Relaxed point defects in CaNb2N4 (Pnma)

Each is one defect in a periodic cell, named by the atoms that it adds and removes. Nearby atoms may have rearranged, and its site needn't be the most stable one. Unless it was free, the lattice is the bulk crystal's, which may come from another functional.

One N vacancy (Ca16N63Nb32), relaxed in r2SCAN:
111
Lattice="-9.6239 -6.2638 0 19.2477 0 0 9.6239 12.5277 11.1373" pbc="T T T"
N -3.699 -5.481 0.276
N 5.921 -5.481 0.27
N -3.696 -2.354 0.277
N 5.927 -2.344 0.277
N 8.867 -2.354 0.825
N -0.756 -2.344 0.825
N 8.855 0.783 0.807
N 18.498 0.783 0.809
Nb 10.367 -3.925 1.142
Nb 0.743 -0.772 1.142
Nb 0.761 -3.903 1.162
Nb 4.176 -2.356 1.189
Nb 13.8 -2.342 1.189
Nb 10.385 -0.795 1.162
Nb 4.166 0.783 1.196
Nb 13.791 0.783 1.192
Ca -2.432 -3.913 1.727
Ca 7.179 -3.909 1.704
N 1.946 -2.348 1.742
N 11.569 -2.35 1.742
Ca -2.444 -0.789 1.704
Ca 7.192 -0.785 1.727
N 1.954 0.783 1.731
N 11.557 0.783 1.758
N 4.527 -0.784 2.418
N 14.144 -0.778 2.403
N 4.527 2.35 2.418
N 14.144 2.344 2.403
N 9.36 -0.778 3.17
N -0.212 -0.743 3.192
N 9.36 2.344 3.17
N 19.035 2.309 3.192
N 16.421 0.783 3.742
Ca 2.381 -0.816 3.804
N 6.808 0.783 3.818
Ca 2.381 2.382 3.804
N 6.791 3.916 3.839
N 16.415 3.914 3.839
Ca 11.993 -0.766 3.858
Ca 11.993 2.332 3.858
Nb 8.874 0.783 4.327
Nb 18.647 3.869 4.345
Nb 9.024 3.961 4.345
Nb -4.127 -0.831 4.428
Nb 5.532 -0.801 4.404
Nb -0.965 0.783 4.355
Nb 5.532 2.367 4.404
Nb 15.12 2.397 4.428
N 3.993 0.783 4.728
N 13.68 0.783 4.771
N 4.058 3.941 4.751
N 13.681 3.889 4.751
N 10.742 0.783 5.329
N 10.761 3.925 5.312
N 20.385 3.905 5.312
N -1.033 2.269 5.829
N 8.591 5.561 5.829
N 8.505 2.35 5.859
N 18.128 5.48 5.859
N 5.531 2.335 6.354
N 15.218 2.347 6.365
N 5.594 5.483 6.365
N 15.155 5.494 6.354
Nb 10.251 2.289 6.708
Nb 4.071 3.919 6.749
Nb 13.695 3.911 6.749
Nb 19.875 5.54 6.708
Nb 13.614 7.047 6.65
Nb 23.33 7.047 6.731
Nb 0.71 2.451 6.887
Nb 10.334 5.379 6.887
N 12.531 2.345 7.333
N 2.825 2.383 7.335
Ca 7.256 3.921 7.256
Ca 16.88 3.908 7.256
N 12.449 5.447 7.335
N 2.907 5.485 7.333
Ca 7.282 7.047 7.333
Ca 16.83 7.047 7.274
N 9.975 7.047 7.933
N 0.256 3.932 8.012
N 9.88 3.898 8.012
N 19.516 7.047 8.007
N 5.101 3.912 8.702
N 14.725 3.917 8.702
N 5.121 7.047 8.719
N 14.687 7.047 8.719
N 7.696 5.484 9.385
N 17.297 5.48 9.397
Ca 12.077 7.047 9.422
Ca 21.677 7.047 9.415
N 7.696 8.61 9.385
N 17.297 8.613 9.397
Ca 12.056 10.193 9.446
Ca 21.68 10.164 9.446
Nb 5.465 5.485 9.94
Nb 15.077 5.489 9.921
Nb 5.465 8.608 9.94
Nb 15.077 8.604 9.921
Nb 8.906 7.047 10.019
Nb 18.497 7.047 9.977
Nb 8.848 10.178 10.001
Nb 18.472 10.179 10.001
N 0.748 5.478 10.333
N 10.379 5.486 10.344
N 10.379 8.608 10.344
N 19.995 8.615 10.333
N 22.955 8.61 10.85
N 13.331 11.747 10.85
N 13.323 8.619 10.852
N 22.947 11.738 10.852
